Relaxed structures: I-42d AgAlSe2(101) on F-43m InP(110)

2 cells of AgAlSe2(101) on 3 of InP(110), with [010] along [001]; the film is strained by +0.6% and −1.5% in the plane and +0.7% along its normal. The learned potential PET-MAD placed the film on the substrate, for up to three pairs of terminations. DFT then relaxed up to 6 Å on each side of the interface, with the rest of the substrate held and the rest of the film rigid, and the same atoms of each slab alone.

The strained slab of I-42d AgAlSe2(101) alone (16 Ag, 16 Al and 32 Se atoms), relaxed in r2SCAN+rVV10:
64
Lattice="0 5.886 0 -12.4861 0 0 0 0 33.6" pbc="T T F"
Se -9.118 0.689 6.9
Se -2.876 3.631 6.899
Ag -7.642 2.559 7.5
Ag -1.399 5.501 7.501
Ag -10.409 2.462 8.247
Ag -4.167 5.404 8.247
Se -0.363 1.468 8.777
Se -6.606 4.41 8.776
Al -2.334 2.875 9.062
Al -8.577 5.817 9.062
Se -4.208 1.557 9.841
Se -10.451 4.5 9.841
Al -6.154 2.799 10.497
Al -12.397 5.742 10.497
Se -7.967 1.319 10.95
Se -1.724 4.262 10.95
Ag -9.967 2.812 11.808
Ag -3.724 5.755 11.808
Se -11.881 1.111 12.464
Se -5.638 4.054 12.464
Ag -1.323 2.795 13.112
Ag -7.566 5.738 13.112
Se -3.338 1.316 13.975
Se -9.581 4.259 13.975
Al -5.16 2.789 14.435
Al -11.403 5.732 14.435
Se -7.075 1.522 15.101
Se -0.832 4.465 15.101
Al -8.992 2.789 15.761
Al -2.749 5.732 15.761
Se -10.819 1.322 16.218
Se -4.576 4.265 16.218
Ag -0.356 2.787 17.083
Ag -6.599 5.73 17.083
Se -2.291 1.111 17.736
Se -8.534 4.054 17.736
Ag -4.219 2.795 18.384
Ag -10.462 5.738 18.384
Se -6.234 1.316 19.247
Se -12.477 4.259 19.247
Al -8.056 2.789 19.708
Al -1.813 5.732 19.708
Se -9.971 1.522 20.373
Se -3.728 4.465 20.373
Al -11.888 2.789 21.033
Al -5.645 5.732 21.033
Se -1.229 1.322 21.49
Se -7.472 4.265 21.49
Ag -3.247 2.782 22.398
Ag -9.49 5.725 22.398
Se -5.187 1.099 23.003
Se -11.43 4.042 23.003
Ag -0.678 0.035 23.722
Ag -6.922 2.978 23.722
Se -9.01 1.457 24.417
Se -2.767 4.4 24.417
Al -10.957 2.814 25.028
Al -4.714 5.757 25.028
Al -2.368 2.413 25.581
Al -8.611 5.356 25.581
Se -0.252 1.464 25.878
Se -6.495 4.407 25.878
Se -4.097 1.398 26.701
Se -10.34 4.341 26.701

The interface (16 Ag, 16 Al, 33 In, 33 P and 32 Se atoms), relaxed in r2SCAN+rVV10:
130
Lattice="0 5.886 0 -12.4861 0 0 0 0 56" pbc="T T F"
P -10.407 4.235 6.623
P -6.245 4.235 6.623
P -2.083 4.235 6.623
In -8.327 5.468 7.284
In -4.165 5.468 7.284
In -0.003 5.468 7.284
In -10.403 2.93 8.843
In -6.24 2.93 8.843
In -2.079 2.93 8.843
P -12.484 1.466 8.943
P -8.322 1.466 8.943
P -4.16 1.466 8.943
P -10.404 4.383 10.977
P -6.242 4.383 10.977
P -2.08 4.383 10.977
In -12.484 5.865 11.037
In -8.322 5.865 11.037
In -4.16 5.865 11.037
P -8.324 1.472 13.083
P -4.162 1.472 13.083
P 0 1.472 13.083
In -10.405 2.943 13.083
In -6.243 2.943 13.083
In -2.081 2.943 13.083
In -8.324 0 15.164
In -4.162 0 15.164
In 0 0 15.164
P -10.405 4.415 15.164
P -6.243 4.415 15.164
P -2.081 4.415 15.164
P -8.324 1.472 17.245
P -4.162 1.472 17.245
P 0 1.472 17.245
In -10.405 2.943 17.245
In -6.243 2.943 17.245
In -2.081 2.943 17.245
In -8.324 0 19.326
In -4.162 0 19.326
In 0 0 19.326
P -10.405 4.415 19.326
P -6.243 4.415 19.326
P -2.081 4.415 19.326
P -8.324 1.472 21.407
P -4.162 1.472 21.407
P 0 1.472 21.407
In -10.405 2.943 21.407
In -6.243 2.943 21.407
In -2.081 2.943 21.407
P -10.401 4.452 23.41
In -4.166 0.012 23.518
P -6.231 4.402 23.514
In -8.307 5.884 23.472
In -0.021 5.872 23.458
P -2.101 4.385 23.554
P -12.407 1.512 25.482
In -10.301 3.028 25.495
P -8.326 1.419 25.556
In -2.059 2.834 25.621
In -6.33 2.957 25.621
P -4.217 1.496 25.655
In -12.3 5.628 27.262
In -4.138 5.728 27.572
P -10.349 4.177 27.694
P -2.029 4.341 27.718
P -6.435 4.59 27.662
In -8.678 0.199 27.809
Se -6.243 3.227 29.527
Se -0.315 0.871 29.648
Al -8.395 1.861 29.897
Al -1.803 4.922 30.01
Se -3.885 0.297 30.374
Se -9.963 3.339 30.903
Al -5.742 4.929 31.265
Al -11.894 2.144 31.435
Se -7.421 0.633 31.762
Se -1.354 3.512 31.864
Ag -3.357 1.88 32.497
Ag -9.422 5.168 32.734
Se -5.202 3.702 33.244
Se -11.528 0.741 33.334
Ag -7.19 2.09 33.974
Ag -0.983 5.006 33.975
Se -2.995 0.571 34.8
Se -9.238 3.514 34.8
Al -11.061 2.041 35.261
Al -4.817 4.984 35.261
Se -6.733 0.365 35.926
Se -0.49 3.308 35.926
Al -2.407 2.041 36.586
Al -8.65 4.984 36.586
Se -10.477 0.565 37.044
Se -4.234 3.508 37.044
Ag -6.257 2.044 37.908
Ag -0.013 4.987 37.908
Se -1.948 0.777 38.562
Se -8.191 3.72 38.562
Ag -10.12 2.035 39.209
Ag -3.877 4.979 39.209
Se -5.891 0.571 40.073
Se -12.134 3.514 40.073
Al -1.47 2.041 40.533
Al -7.713 4.984 40.533
Se -9.629 0.365 41.198
Se -3.385 3.308 41.198
Al -5.303 2.041 41.858
Al -11.546 4.984 41.858
Se -0.887 0.565 42.316
Se -7.13 3.508 42.316
Ag -9.152 2.044 43.18
Ag -2.909 4.987 43.18
Se -4.844 0.777 43.834
Se -11.087 3.72 43.834
Ag -0.53 2.035 44.482
Ag -6.773 4.979 44.482
Se -8.769 0.576 45.347
Se -2.526 3.519 45.347
Al -4.339 2.041 45.796
Al -10.582 4.984 45.796
Se -0.043 0.34 46.447
Se -6.286 3.283 46.447
Al -8.158 1.965 47.233
Al -1.915 4.908 47.233
Se -3.889 0.429 47.517
Se -10.132 3.372 47.517
Ag -0.082 2.372 48.046
Ag -6.325 5.315 48.046
Ag -2.852 2.281 48.787
Ag -9.095 5.224 48.787
Se -7.616 1.204 49.393
Se -1.373 4.147 49.393

The strained slab of I-42d AgAlSe2(101) alone (16 Ag, 16 Al and 32 Se atoms), relaxed in r2SCAN+rVV10:
64
Lattice="0 5.886 0 -12.4861 0 0 0 0 33.6" pbc="T T F"
Se -0.13 0.499 6.906
Se -6.373 3.442 6.905
Se -3.972 0.411 7.706
Se -10.215 3.354 7.706
Al -8.095 2.415 8.017
Al -1.853 5.357 8.017
Al -11.992 2.021 8.583
Al -5.749 4.963 8.583
Se -7.697 0.43 9.184
Se -1.454 3.373 9.184
Ag -3.546 1.829 9.857
Ag -9.789 4.772 9.857
Se -11.504 0.791 10.593
Se -5.261 3.734 10.593
Ag -7.199 2.04 11.201
Ag -0.956 4.983 11.201
Se -2.981 0.571 12.108
Se -9.224 3.514 12.108
Al -11.046 2.042 12.569
Al -4.803 4.985 12.569
Se -6.718 0.365 13.234
Se -0.475 3.308 13.234
Al -2.393 2.041 13.894
Al -8.636 4.984 13.894
Se -10.462 0.565 14.351
Se -4.219 3.508 14.351
Ag -6.242 2.044 15.216
Ag 0.001 4.987 15.216
Se -1.934 0.777 15.87
Se -8.177 3.72 15.87
Ag -10.105 2.036 16.517
Ag -3.862 4.979 16.517
Se -5.877 0.571 17.381
Se -12.12 3.514 17.381
Al -1.456 2.042 17.841
Al -7.699 4.985 17.841
Se -9.614 0.365 18.506
Se -3.371 3.308 18.506
Al -5.288 2.041 19.166
Al -11.531 4.984 19.166
Se -0.872 0.565 19.623
Se -7.115 3.508 19.623
Ag -9.138 2.044 20.488
Ag -2.895 4.987 20.488
Se -4.83 0.777 21.142
Se -11.073 3.72 21.142
Ag -0.515 2.036 21.789
Ag -6.758 4.979 21.789
Se -8.755 0.577 22.655
Se -2.512 3.52 22.655
Al -4.325 2.041 23.104
Al -10.568 4.984 23.104
Se -0.029 0.341 23.755
Se -6.272 3.284 23.755
Al -8.144 1.965 24.541
Al -1.901 4.908 24.541
Se -3.874 0.43 24.825
Se -10.117 3.373 24.825
Ag -0.068 2.372 25.354
Ag -6.311 5.315 25.354
Ag -2.838 2.282 26.095
Ag -9.081 5.225 26.095
Se -7.601 1.205 26.701
Se -1.358 4.148 26.701
